Relaxed point defects in Ca2GeO4 (Pnma)

Each is one defect in a periodic cell, named by the atoms that it adds and removes. Nearby atoms may have rearranged, and its site needn't be the most stable one. Unless it was free, the lattice is the bulk crystal's, which may come from another functional.

One interstitial C atom (CCa32Ge16O64, charge -2), loosely relaxed in r2SCAN:
113
Lattice="0 -6.7777 -10.4765 0 6.7777 -10.4765 11.3875 -6.7777 0" pbc="T T T"
O 1.845 -0.211 -19.541
Ge 1.074 -1.612 -18.738
Ca 5.745 -3.395 -18.326
Ge 10.298 -5.063 -17.951
O 9.523 -6.468 -17.175
O 9.484 -3.655 -17.202
O 0.538 1.77 -17.197
O 6.784 -1.677 -17.12
O 1.024 -1.567 -16.999
O 3.899 -3.64 -16.931
O 6.219 -5.105 -16.837
Ge 4.57 -5.054 -16.073
Ca 11.349 -10.085 -15.798
Ca 3.173 -1.643 -15.816
Ca 8.187 -5.069 -15.662
Ca 0.056 0.039 -15.617
Ge 6.808 -1.665 -15.359
O 1.564 -4.545 -14.847
O 7.589 -7.058 -14.579
O 7.545 -3.082 -14.57
O 5.173 -1.594 -14.648
O 10.308 -4.991 -14.501
C 2.089 -3.277 -14.505
O 4.73 -5.13 -14.328
O 10.789 -8.417 -14.237
O 1.87 -0.37 -14.18
Ge 1.121 -1.929 -13.496
Ca 2.479 1.589 -13.151
Ca 8.909 -8.453 -13.06
Ca 5.753 -6.745 -13.09
Ca 5.487 -3.314 -13.146
Ca 8.884 -1.648 -13.078
Ca 5.715 0.047 -13.119
Ca 2.572 -5.18 -13.025
Ge 10.279 -5.028 -12.743
O 9.458 -6.418 -11.981
O 0.496 -5.093 -11.97
O 9.533 -3.602 -11.96
O 0.516 1.725 -11.974
O 9.502 -10.418 -11.909
O 6.755 -8.463 -11.867
O 6.714 -1.663 -11.897
O 0.971 -1.615 -11.668
O 1.059 5.041 -11.666
O 6.245 -5 -11.63
O 3.855 0.301 -11.628
O 6.238 1.738 -11.597
O 3.813 3.119 -11.628
O 3.943 -6.529 -11.543
O 3.81 -3.694 -11.505
Ge 4.659 -5.077 -10.792
Ge 4.601 1.721 -10.849
Ca 3.114 -1.665 -10.575
Ca 3.189 -8.465 -10.517
Ca 11.343 -6.763 -10.5
Ca 8.188 -5.024 -10.466
Ca 0.025 -3.35 -10.479
Ca 11.376 -3.393 -10.447
Ca 8.21 1.728 -10.416
Ge 6.791 -8.449 -10.11
Ge 6.749 -1.656 -10.138
O 7.55 -7.023 -9.35
O 7.545 -3.052 -9.356
O 5.122 -1.675 -9.371
O 7.59 -9.845 -9.334
O 5.166 -8.476 -9.338
O 10.23 -5.068 -9.305
O 7.52 -0.251 -9.341
O 10.333 -11.846 -9.238
O 4.637 1.722 -9.092
O 4.689 -5.079 -9.033
O 1.877 -3.029 -8.958
O 10.823 -1.662 -9.011
O 1.873 -0.212 -9.021
O 1.873 3.747 -9.007
O 10.86 -8.434 -8.939
Ge 1.11 -1.6 -8.196
Ca 2.5 -5.03 -7.914
Ca 5.717 -3.361 -7.861
Ca 5.638 0.01 -7.855
Ca 2.502 1.773 -7.888
Ca 8.892 -8.426 -7.801
Ca 5.705 -6.771 -7.834
Ca 8.864 -1.65 -7.822
Ge 10.204 -5.082 -7.54
O 0.469 1.749 -6.908
O 9.421 -3.658 -6.783
O 9.452 -6.467 -6.726
O 6.747 -1.663 -6.638
O 3.802 -6.411 -6.426
O 6.229 -5.059 -6.352
O 3.844 -3.62 -6.398
O 1.097 -1.568 -6.434
O 3.784 0.315 -6.377
Ge 4.593 -5.039 -5.614
Ca 11.327 -10.034 -5.271
Ca 3.204 -1.693 -5.267
Ca 8.216 -5.078 -5.206
Ca 0.383 0.334 -5.063
Ge 6.802 -1.681 -4.877
O 7.585 -7.04 -4.094
O 7.549 -3.096 -4.092
O 5.174 -1.669 -4.119
O 10.189 -5.038 -4.004
O 4.62 -5.049 -3.854
O 1.795 -3.225 -3.78
O 10.909 -8.342 -3.722
O 2.089 -0.466 -3.625
Ge 1.128 -1.788 -2.951
Ca 5.679 -3.357 -2.623
Ge 10.255 -5.039 -2.257
O 9.463 -6.448 -1.466
Ca 11.341 -6.768 -0.041

One interstitial C atom (CCa32Ge16O64, charge -1, atomic moments summing to 0.6 μB), loosely relaxed in r2SCAN:
113
Lattice="0 -6.7777 -10.4765 0 6.7777 -10.4765 11.3875 -6.7777 0" pbc="T T T"
O 1.85 -0.234 -19.499
Ge 1.084 -1.642 -18.706
Ca 5.743 -3.396 -18.323
Ge 10.29 -5.052 -17.971
O 9.528 -6.464 -17.192
O 9.479 -3.652 -17.209
O 0.534 1.777 -17.221
O 6.779 -1.671 -17.117
O 1.043 -1.628 -16.952
O 3.89 -3.633 -16.898
O 6.217 -5.106 -16.829
Ge 4.574 -5.06 -16.067
Ca 3.219 -1.614 -15.832
Ca 8.191 -5.071 -15.668
Ca 0.041 0.074 -15.675
Ge 6.807 -1.669 -15.357
O 1.595 -4.382 -14.832
O 7.587 -7.058 -14.579
O 7.536 -3.09 -14.567
O 5.17 -1.602 -14.639
O 10.311 -4.995 -14.505
C 2.164 -3.268 -14.375
O 10.767 -8.377 -14.263
O 4.697 -5.139 -14.316
O 1.859 -0.32 -14.228
Ge 1.066 -1.805 -13.513
Ca 2.488 1.635 -13.151
Ca 5.769 -6.75 -13.088
Ca 5.527 -3.33 -13.144
Ca 8.874 -1.659 -13.068
Ca 5.713 0.045 -13.111
Ca 8.883 -8.451 -13.049
Ca 2.591 -5.286 -13.012
Ge 10.283 -5.031 -12.747
O 9.475 -6.429 -11.981
O 0.521 -5.095 -11.987
O 9.535 -3.611 -11.957
O 0.521 1.724 -11.98
O 9.526 -10.417 -11.925
O 6.761 -8.466 -11.863
O 6.716 -1.671 -11.896
O 1.002 -1.631 -11.71
O 1.06 5.06 -11.675
O 6.244 -5.005 -11.623
O 3.844 0.299 -11.629
O 6.232 1.734 -11.593
O 3.808 3.114 -11.627
O 3.942 -6.541 -11.541
O 3.792 -3.709 -11.54
Ge 4.653 -5.076 -10.8
Ge 4.595 1.715 -10.844
Ca 3.14 -1.669 -10.556
Ca 3.191 -8.48 -10.5
Ca 11.354 -6.761 -10.505
Ca 8.197 -5.03 -10.463
Ca 0.029 -3.36 -10.485
Ca 11.35 0.006 -10.494
Ca 11.382 -3.389 -10.45
Ca 8.207 1.729 -10.425
Ge 6.795 -8.452 -10.105
Ge 6.757 -1.661 -10.137
O 7.553 -3.057 -9.356
O 5.128 -1.68 -9.373
O 10.331 -11.839 -9.255
O 7.592 -9.848 -9.33
O 5.169 -8.478 -9.336
O 7.556 -7.025 -9.347
O 10.255 -5.076 -9.296
O 7.525 -0.251 -9.345
O 4.629 1.721 -9.086
O 10.858 -8.441 -8.964
O 4.68 -5.071 -9.044
O 1.878 -3.033 -8.976
O 10.835 -1.673 -8.978
O 1.866 -0.218 -9.024
O 1.875 3.728 -8.996
Ge 1.103 -1.612 -8.209
Ca 2.507 -5.027 -7.918
Ca 5.72 -3.362 -7.861
Ca 5.641 0.009 -7.857
Ca 2.501 1.762 -7.881
Ca 8.893 -8.427 -7.806
Ca 5.708 -6.765 -7.846
Ca 8.852 -1.648 -7.832
Ge 10.221 -5.084 -7.534
O 0.474 1.779 -6.858
O 9.418 -3.668 -6.778
O 9.503 -6.479 -6.7
O 6.747 -1.663 -6.638
O 3.809 -6.419 -6.422
O 6.229 -5.06 -6.354
O 3.839 -3.625 -6.399
O 1.08 -1.577 -6.447
O 3.779 0.318 -6.375
Ge 4.596 -5.037 -5.613
Ca 11.325 -10.046 -5.278
Ca 11.231 -3.301 -5.311
Ca 3.198 -1.692 -5.273
Ca 8.201 -5.093 -5.2
Ca 0.284 0.27 -5.116
Ge 6.8 -1.682 -4.878
O 7.583 -7.046 -4.09
O 7.557 -3.095 -4.097
O 5.171 -1.67 -4.118
O 10.208 -5.033 -4.006
O 4.623 -5.05 -3.854
O 1.799 -3.193 -3.784
O 10.883 -8.355 -3.735
O 2.022 -0.43 -3.669
Ge 1.102 -1.771 -2.959
Ca 5.681 -3.359 -2.62
Ge 10.268 -5.051 -2.255
O 9.481 -6.456 -1.465

One interstitial C atom (CCa32Ge16O64, charge +1, atomic moments summing to 0.6 μB), loosely relaxed in r2SCAN:
113
Lattice="0 -6.7777 -10.4765 0 6.7777 -10.4765 11.3875 -6.7777 0" pbc="T T T"
O 1.867 -0.33 -19.493
Ge 1.09 -1.738 -18.712
Ca 5.683 -3.393 -18.349
Ge 10.137 -4.915 -18.142
O 9.69 -6.388 -17.241
O 9.322 -3.635 -17.188
O 6.759 -1.718 -17.11
O 1.085 -1.657 -16.954
O 3.791 -3.702 -16.884
O 6.199 -5.101 -16.842
O 3.987 0.231 -16.836
O 1.208 1.955 -16.791
Ge 4.568 -5.101 -16.083
Ca 3.21 -1.719 -15.759
Ca 8.181 -5.091 -15.682
Ca 0.015 -3.355 -15.739
Ca 0.077 0.061 -15.719
Ca 11.224 -3.315 -15.601
Ge 6.804 -1.705 -15.352
O 7.557 -7.054 -14.594
O 7.582 -3.107 -14.563
O 5.169 -1.716 -14.602
O 10.305 -5.105 -14.492
O 4.608 -5.071 -14.325
O 10.874 -8.426 -14.233
O 1.873 -3.11 -14.24
O 1.912 -0.303 -14.223
Ge 1.108 -1.701 -13.458
Ca 2.495 1.733 -13.212
Ca 8.861 -8.445 -13.103
Ca 5.675 -6.774 -13.132
Ca 2.496 -5.073 -13.111
Ca 5.705 -3.394 -13.114
Ca 5.678 0.016 -13.141
Ca 8.847 -1.692 -13.026
Ge 10.295 -5.11 -12.732
O 9.458 -10.433 -12.025
O 0.491 -5.055 -11.96
O 9.523 -3.696 -11.966
O 0.548 1.668 -11.991
O 6.739 -8.454 -11.903
O 9.546 -6.522 -11.936
O 6.717 -1.672 -11.884
O 1.072 -1.745 -11.686
O 3.771 0.324 -11.662
O 6.155 1.714 -11.655
O 3.779 3.139 -11.658
O 1.046 5.129 -11.672
O 3.835 -6.484 -11.614
O 6.263 -5.082 -11.636
O 3.824 -3.678 -11.571
Ge 4.651 -5.092 -10.858
Ge 4.543 1.734 -10.878
Ca 3.27 -1.622 -10.652
Ca 11.195 -10.146 -10.544
Ca 3.18 -8.465 -10.533
Ca 0.03 -0.02 -10.494
Ca 11.328 0.024 -10.458
Ca 8.088 1.692 -10.531
Ca 0.006 3.387 -10.507
Ca 8.226 -5.081 -10.446
Ge 6.779 -8.467 -10.146
Ge 6.793 -1.686 -10.126
O 10.06 -11.817 -9.419
O 7.537 -9.879 -9.366
O 5.16 -8.439 -9.36
O 7.596 -7.072 -9.373
O 7.616 -3.074 -9.364
O 5.154 -1.722 -9.377
O 10.369 -5.11 -9.269
O 7.535 -0.265 -9.342
O 4.762 -5.1 -9.1
O 4.589 1.689 -9.118
O 10.808 -8.48 -8.974
O 10.851 -1.712 -8.989
O 1.967 -0.627 -8.969
O 1.865 3.633 -9.008
O 1.289 -3.63 -8.342
Ge 0.948 -1.753 -8.079
Ca 2.825 -5.387 -7.923
Ca 5.796 -3.385 -7.863
Ca 5.651 -0.009 -7.877
Ca 2.514 1.67 -7.899
Ca 8.819 -8.43 -7.814
Ca 5.842 -6.779 -7.847
Ca 8.9 -1.638 -7.821
Ge 10.294 -5.069 -7.51
C 0.598 -4.451 -7.43
O 0.544 1.689 -6.762
O 9.513 -6.471 -6.723
O 9.536 -3.647 -6.742
O 6.793 -1.653 -6.664
O 6.316 -5.073 -6.363
O 3.944 -3.671 -6.443
O 3.788 0.269 -6.388
O 0.943 -1.656 -6.349
Ge 4.683 -5.065 -5.615
Ca 3.153 -1.739 -5.292
Ca 11.374 -6.712 -5.186
Ca 8.237 -5.062 -5.178
Ge 6.782 -1.679 -4.907
O 5.143 -1.676 -4.169
O 7.564 -7.062 -4.107
O 7.55 -3.085 -4.121
O 10.333 -5.028 -4.03
O 4.641 -5.054 -3.863
O 10.825 -8.394 -3.676
O 1.815 -3.06 -3.744
O 1.873 -0.25 -3.747
Ge 1.088 -1.639 -2.953
Ca 5.676 -3.356 -2.651
Ge 10.261 -5.078 -2.278
O 9.477 -6.481 -1.514

One interstitial C atom (CCa32Ge16O64, charge +3, atomic moments summing to 0.7 μB), loosely relaxed in r2SCAN:
113
Lattice="0 -6.7777 -10.4765 0 6.7777 -10.4765 11.3875 -6.7777 0" pbc="T T T"
O 2.032 -0.266 -19.48
Ge 1.201 -1.556 -18.591
Ge 10.579 -6.048 -18.339
Ca 5.712 -3.366 -18.324
O 0.493 1.397 -17.334
O 9.402 -6.589 -17.154
O 6.782 -1.584 -17.157
O 3.832 -3.635 -16.859
O 1.131 -1.664 -16.851
O 6.251 -5.042 -16.81
O 3.855 0.258 -16.844
O 9.36 -3.218 -16.615
Ge 4.603 -5.044 -16.082
Ca 8.195 -5.337 -15.733
Ca 3.204 -1.683 -15.713
Ca 11.352 -6.851 -15.561
C 9.156 -2.675 -15.472
Ge 6.758 -1.4 -15.442
O 7.967 -2.853 -14.873
O 7.515 -7.104 -14.553
O 5.275 -1.773 -14.593
O 10.303 -5.044 -14.543
O 4.663 -5.06 -14.322
O 10.857 -8.569 -14.161
O 1.934 -3.097 -14.229
O 1.844 -0.311 -14.192
Ge 1.106 -1.746 -13.41
Ca 2.513 -5.07 -13.202
Ca 5.629 -6.814 -13.084
Ca 2.51 1.623 -13.107
Ca 8.845 -8.484 -13.035
Ca 5.585 -3.39 -13.012
Ca 5.658 0.011 -13.018
Ge 10.269 -5.048 -12.773
Ca 8.858 -1.558 -12.836
O 9.491 -6.45 -12
O 0.567 -4.946 -12.041
O 9.494 -3.621 -12.014
O 0.504 1.726 -11.998
O 9.479 -10.446 -11.937
O 6.721 -8.496 -11.881
O 6.756 -1.718 -11.87
O 1.055 -1.697 -11.659
O 1.016 5.035 -11.729
O 3.737 -6.486 -11.605
O 6.179 -5.097 -11.604
O 3.792 -3.669 -11.629
O 3.817 0.265 -11.584
O 6.207 1.694 -11.553
O 3.763 3.067 -11.579
Ge 4.547 -5.089 -10.842
Ge 4.575 1.683 -10.797
Ca 0.243 -6.699 -10.684
Ca 3.228 -8.508 -10.455
Ca 11.373 -6.759 -10.501
Ca 8.18 -5.087 -10.465
Ca 11.385 -3.392 -10.542
Ca 3.158 -1.698 -10.494
Ca 11.35 -10.142 -10.442
Ca 8.21 1.705 -10.426
Ge 6.792 -8.488 -10.129
Ge 6.778 -1.703 -10.098
O 7.55 -7.047 -9.386
O 5.151 -1.681 -9.354
O 10.34 -11.922 -9.323
O 7.596 -9.861 -9.311
O 5.174 -8.481 -9.348
O 10.326 -5.039 -9.261
O 7.551 -3.122 -9.333
O 7.595 -0.312 -9.336
O 4.607 -5.051 -9.09
O 10.84 -8.436 -8.969
O 1.847 -3.103 -8.979
O 1.868 -0.265 -9.001
O 4.612 1.73 -9.042
O 1.65 3.738 -8.954
O 10.887 -1.004 -8.617
Ge 1.089 -1.669 -8.235
Ca 8.863 -8.324 -7.927
Ca 5.667 -6.728 -7.921
Ca 2.563 -5.058 -7.918
Ca 5.649 -3.389 -7.858
Ca 5.697 0.032 -7.871
Ca 2.495 1.71 -7.892
Ca 8.758 -1.828 -7.76
Ge 10.321 -5.103 -7.499
O 9.483 -6.472 -6.72
O 9.604 -3.658 -6.726
O 0.545 1.598 -6.711
O 6.71 -1.702 -6.625
O 1.065 -1.735 -6.475
O 3.784 -3.707 -6.372
O 3.84 0.329 -6.398
O 6.225 -5.078 -6.343
Ge 4.595 -5.097 -5.582
Ca 0.305 -3.592 -5.387
Ca 3.204 -1.657 -5.427
Ca 11.356 -6.869 -5.222
Ca 8.229 -4.999 -5.21
Ca 0.079 3.336 -5.234
Ge 6.735 -1.732 -4.862
O 10.065 -8.774 -4.38
O 7.529 -3.115 -4.078
O 5.098 -1.719 -4.138
O 7.554 -6.94 -4.022
O 10.334 -5.109 -4.034
O 4.615 -5.132 -3.824
O 1.845 -3.172 -3.812
O 1.776 -0.329 -3.796
Ge 2.026 -1.751 -2.734
Ca 5.641 -3.406 -2.605
Ge 10.307 -5.009 -2.282
O 9.639 -6.464 -1.477

One interstitial P atom (Ca32Ge16O64P, charge -3), loosely relaxed in r2SCAN:
113
Lattice="0 -6.7777 -10.4765 0 6.7777 -10.4765 11.3875 -6.7777 0" pbc="T T T"
Ca 0.011 0.027 -20.877
O 1.95 -0.337 -19.434
Ge 1.141 -1.725 -18.662
O 7.925 -5.162 -18.61
Ca 6.469 -3.495 -18.26
Ge 9.747 -4.993 -18.015
O 0.458 1.68 -17.198
O 6.525 -1.528 -17.06
O 9.517 -6.557 -17.046
P 9.312 -3.101 -16.896
O 1.108 -1.744 -16.908
O 3.722 0.342 -16.807
O 3.662 -3.692 -16.737
O 6.187 -5.042 -16.545
Ge 4.51 -5.067 -16.021
Ca 0 0.02 -15.808
Ca 3.208 -1.677 -15.734
Ca 0.097 -3.43 -15.648
Ca 8.191 -5.133 -15.459
Ge 6.782 -1.712 -15.337
O 7.571 -7.115 -14.469
O 5.141 -1.615 -14.548
O 10.406 -5.141 -14.422
O 7.411 -3.119 -14.415
O 10.868 -8.483 -14.184
O 4.481 -5.1 -14.247
O 1.904 -3.068 -14.167
O 1.895 -0.254 -14.192
Ge 1.105 -1.654 -13.424
Ca 5.616 -6.746 -13.127
Ca 2.457 -5.077 -13.091
Ca 5.536 -3.361 -13.108
Ca 8.882 -1.747 -13.075
Ca 5.767 0.009 -13.055
Ca 2.584 1.701 -13.093
Ca 8.898 -8.48 -12.998
Ge 10.357 -5.096 -12.687
O 9.536 -10.467 -11.986
O 6.673 -8.379 -11.95
O 9.603 -6.507 -11.879
O 0.528 -5.066 -11.929
O 9.545 -3.689 -11.932
O 6.697 -1.788 -11.893
O 0.608 1.763 -11.944
O 1.09 -1.656 -11.662
O 3.807 -6.507 -11.569
O 6.171 -5.05 -11.623
O 3.756 -3.673 -11.568
O 3.885 0.311 -11.562
O 6.291 1.717 -11.571
O 3.873 3.091 -11.575
O 1.128 5.116 -11.638
Ge 4.563 -5.074 -10.808
Ge 4.683 1.711 -10.766
Ca 3.217 -8.515 -10.467
Ca 8.177 -5.035 -10.494
Ca 3.234 -1.672 -10.471
Ca 0.164 0.087 -10.458
Ca 0.01 3.44 -10.471
Ca 11.33 -10.14 -10.404
Ca 8.271 1.671 -10.33
Ge 6.727 -8.34 -10.193
Ge 6.798 -1.833 -10.135
O 7.847 -9.547 -9.588
O 7.79 -0.54 -9.515
O 7.306 -6.823 -9.419
O 5.187 -8.577 -9.337
O 7.454 -3.269 -9.293
O 5.211 -1.62 -9.317
O 10.433 -11.879 -9.23
O 10.333 -5.043 -9.245
O 4.539 -5.034 -9.054
O 10.95 -8.313 -9.013
O 1.891 -3.058 -8.996
O 1.973 -0.252 -8.988
O 4.787 1.744 -9.018
O 1.87 3.634 -8.997
O 10.898 -1.709 -8.938
Ca 8.912 -7.956 -8.172
Ge 1.16 -1.644 -8.198
Ca 5.487 -6.797 -7.862
Ca 6.128 0.189 -7.857
Ca 2.635 1.707 -7.875
Ca 2.349 -5.06 -7.845
Ca 5.616 -3.338 -7.819
Ca 8.93 -1.632 -7.784
Ge 10.349 -4.951 -7.482
O 9.459 -6.301 -6.734
O 9.618 -3.552 -6.66
O 0.574 1.658 -6.728
O 6.813 -1.701 -6.601
O 1.196 -1.653 -6.446
O 3.865 0.28 -6.389
O 6.178 -5.065 -6.346
O 3.773 -3.643 -6.321
Ge 4.558 -5.059 -5.571
Ca 11.232 -6.937 -5.283
Ca 3.218 -1.612 -5.274
Ca 8.183 -5.073 -5.198
Ca 0.259 -3.508 -5.204
Ge 6.819 -1.711 -4.844
O 7.61 -7.087 -4.088
O 7.576 -3.129 -4.062
O 5.176 -1.713 -4.121
O 10.347 -5.131 -4.017
O 4.663 -5.081 -3.809
O 1.851 -0.244 -3.757
O 2.033 -3.045 -3.655
O 10.924 -8.543 -3.638
Ge 1.16 -1.666 -2.925
Ca 5.705 -3.382 -2.592
Ge 10.302 -5.114 -2.249
O 9.56 -6.541 -1.491

One interstitial P atom (Ca32Ge16O64P, charge -1), loosely relaxed in r2SCAN:
113
Lattice="0 -6.7777 -10.4765 0 6.7777 -10.4765 11.3875 -6.7777 0" pbc="T T T"
O 1.829 -0.19 -19.493
Ge 1.068 -1.591 -18.697
Ca 5.673 -3.328 -18.282
Ge 10.256 -5.079 -17.952
O 9.504 -6.488 -17.158
O 9.45 -3.685 -17.18
O 0.495 1.717 -17.191
O 6.77 -1.62 -17.1
O 1.062 -1.639 -16.94
O 3.913 0.139 -16.861
O 6.242 -5.049 -16.834
O 3.856 -3.604 -16.828
Ge 4.602 -5.061 -16.039
Ca 11.379 -10.125 -15.732
Ca 11.38 -6.745 -15.687
Ca 11.265 -3.362 -15.687
Ca 3.19 -1.728 -15.725
Ca 8.17 -5.074 -15.645
Ge 6.785 -1.647 -15.341
O 7.596 -3.044 -14.579
O 5.167 -1.666 -14.558
O 7.562 -7.037 -14.519
O 10.291 -5.085 -14.459
O 4.757 -4.956 -14.254
O 10.843 -8.45 -14.204
O 1.847 -3.105 -14.229
O 1.865 -0.282 -14.216
Ge 1.086 -1.694 -13.446
Ca 5.686 -6.738 -13.067
Ca 2.555 -5.077 -13.145
Ca 8.876 -1.63 -13.072
Ca 2.477 1.661 -13.077
Ca 8.878 -8.445 -13.027
Ca 5.753 -3.341 -13.044
Ca 5.703 -0.003 -13.042
Ge 10.266 -5.065 -12.702
O 9.548 -10.426 -11.959
O 0.559 -5.069 -11.982
O 9.492 -3.637 -11.958
O 6.763 -8.455 -11.853
O 9.465 -6.461 -11.931
O 6.845 -1.657 -11.876
O 0.496 1.692 -11.911
O 1.045 -1.679 -11.69
O 3.821 -6.419 -11.575
O 3.815 -3.616 -11.613
O 3.818 0.337 -11.585
O 6.257 1.711 -11.583
O 3.842 3.158 -11.641
O 0.954 5.078 -11.617
O 6.219 -5.046 -11.528
Ge 4.62 1.755 -10.85
Ge 4.582 -5.002 -10.788
Ca 11.342 -13.515 -10.473
Ca 3.171 -8.399 -10.542
Ca 11.296 -6.805 -10.459
Ca 0.034 -3.394 -10.469
Ca 3.177 -1.646 -10.492
Ca 8.18 -5.043 -10.386
Ca 11.29 -3.351 -10.438
Ca 8.224 1.728 -10.421
Ge 6.791 -8.449 -10.093
Ge 6.859 -1.69 -10.114
O 5.205 -1.652 -9.466
O 5.154 -8.407 -9.355
O 7.555 -9.859 -9.312
O 7.596 -7.05 -9.323
O 7.614 -3.077 -9.308
O 7.615 -0.26 -9.342
O 10.313 -11.834 -9.235
O 10.301 -5.071 -9.24
O 1.772 -0.272 -9.053
O 4.643 1.79 -9.099
O 1.842 3.831 -9.079
O 10.835 -8.518 -8.971
O 4.594 -4.977 -9.027
O 1.897 -3.089 -8.994
O 10.818 -1.631 -8.945
Ge 1.087 -1.7 -8.209
Ca 2.417 1.869 -8.205
Ca 5.745 -6.675 -7.881
Ca 2.471 -5.079 -7.865
Ca 5.743 0.048 -7.908
Ca 8.888 -8.458 -7.778
Ca 8.856 -1.699 -7.78
Ca 5.357 -3.129 -7.676
Ge 10.291 -5.063 -7.479
O 4.12 -1.221 -6.872
O 0.559 1.812 -6.808
O 9.583 -6.49 -6.685
O 9.505 -3.666 -6.693
O 6.864 -1.658 -6.597
O 0.964 -1.803 -6.461
P 3.298 0.138 -6.43
O 6.194 -4.991 -6.323
O 3.636 -3.909 -6.236
Ge 4.596 -5.225 -5.543
Ca 0.269 0.055 -5.281
Ca 8.224 -5.064 -5.2
Ca 3.15 -2.075 -4.991
Ge 6.822 -1.673 -4.848
O 7.536 -7.002 -4.082
O 7.617 -3.08 -4.068
O 5.201 -1.721 -4.061
O 10.391 -5.071 -4.038
O 10.815 -8.38 -3.767
O 4.624 -5.121 -3.783
O 1.668 -3.21 -3.618
O 1.907 -0.376 -3.573
Ge 0.987 -1.719 -2.894
Ca 5.767 -3.4 -2.611
Ge 10.322 -5.052 -2.281
O 9.52 -6.441 -1.491

One interstitial P atom (Ca32Ge16O64P, charge +1), loosely relaxed in r2SCAN:
113
Lattice="0 -6.7777 -10.4765 0 6.7777 -10.4765 11.3875 -6.7777 0" pbc="T T T"
O 1.962 -0.537 -19.471
Ge 1.083 -1.871 -18.701
Ca 5.67 -3.378 -18.336
Ge 10.014 -4.818 -18.18
O 9.7 -6.307 -17.26
O 9.329 -3.564 -17.116
O 6.798 -1.727 -17.094
O 3.786 -3.714 -16.878
O 1.087 -1.691 -16.948
O 6.214 -5.081 -16.825
O 4.08 0.181 -16.778
Ge 4.581 -5.096 -16.068
Ca 0.115 0.093 -15.784
Ca 11.368 -10.105 -15.71
Ca 3.218 -1.749 -15.745
Ca 8.182 -5.077 -15.636
Ca 11.223 -3.266 -15.532
Ge 6.82 -1.705 -15.336
O 7.538 -7.039 -14.58
O 5.179 -1.751 -14.602
O 10.349 -5.105 -14.501
O 7.61 -3.095 -14.539
O 10.866 -8.359 -14.254
O 4.608 -5.066 -14.31
O 1.913 -0.262 -14.258
O 1.859 -3.071 -14.226
Ge 1.097 -1.644 -13.473
Ca 2.484 1.75 -13.193
Ca 8.853 -8.429 -13.103
Ca 5.646 -6.787 -13.12
Ca 2.499 -5.027 -13.085
Ca 5.728 -3.401 -13.102
Ca 5.625 -0.007 -13.147
Ca 8.838 -1.671 -12.986
Ge 10.304 -5.123 -12.735
O 9.401 -10.434 -12.044
O 0.459 -5.029 -12.024
O 9.506 -3.71 -11.991
O 0.545 1.682 -11.98
O 6.72 -8.461 -11.888
O 9.557 -6.527 -11.93
O 6.7 -1.662 -11.878
O 6.28 -5.105 -11.656
O 1.057 -1.695 -11.701
O 6.117 1.681 -11.668
O 3.777 3.117 -11.658
O 3.823 -6.473 -11.575
O 3.87 -3.663 -11.564
O 3.728 0.3 -11.638
O 1.064 5.163 -11.641
Ge 4.68 -5.087 -10.853
Ge 4.519 1.705 -10.866
Ca 11.159 -10.109 -10.629
Ca 3.226 -1.65 -10.605
Ca 8.041 1.672 -10.566
Ca 3.21 -8.516 -10.541
Ca 11.345 -3.356 -10.533
Ca 0.099 -6.638 -10.375
Ca 8.224 -5.075 -10.448
Ca 0.049 0.008 -10.447
Ge 6.781 -8.47 -10.132
Ge 6.766 -1.676 -10.121
O 9.955 -11.835 -9.442
O 7.635 -7.083 -9.382
O 7.602 -3.061 -9.366
O 5.131 -1.707 -9.362
O 7.529 -9.889 -9.35
O 5.173 -8.4 -9.321
O 10.344 -5.082 -9.261
O 7.506 -0.256 -9.335
O 1.387 -4.528 -9.19
O 4.878 -5.115 -9.102
O 4.582 1.693 -9.107
O 10.819 -8.481 -8.972
O 10.859 -1.684 -8.986
O 1.796 3.488 -9.021
O 1.938 -0.617 -8.897
Ca 2.998 -5.678 -8.004
Ge 0.937 -1.76 -7.977
Ca 5.654 0.01 -7.867
Ca 2.495 1.603 -7.87
Ca 8.843 -8.39 -7.815
Ca 5.97 -6.752 -7.801
P 0.787 -4.076 -7.825
Ca 5.774 -3.356 -7.85
Ca 8.895 -1.609 -7.844
Ge 10.279 -5.031 -7.501
O 9.478 -6.427 -6.72
O 9.525 -3.602 -6.742
O 6.797 -1.629 -6.657
O 0.518 1.722 -6.733
O 1.308 -4.829 -6.555
O 3.907 -3.677 -6.449
O 3.815 0.262 -6.364
O 6.309 -5.015 -6.342
O 0.911 -1.521 -6.238
Ge 4.672 -5.048 -5.604
Ca 3.142 -1.71 -5.269
Ca 8.216 -5.033 -5.167
Ca 11.341 -6.645 -5.129
Ge 6.773 -1.667 -4.901
O 5.135 -1.685 -4.161
O 7.547 -7.046 -4.09
O 7.547 -3.064 -4.111
O 10.266 -4.985 -4.029
O 4.617 -5.041 -3.852
O 1.795 -3.031 -3.723
O 1.881 -0.212 -3.71
O 10.821 -8.36 -3.631
Ge 1.09 -1.594 -2.919
Ca 5.681 -3.368 -2.643
Ge 10.214 -5.085 -2.28
O 9.471 -6.484 -1.487
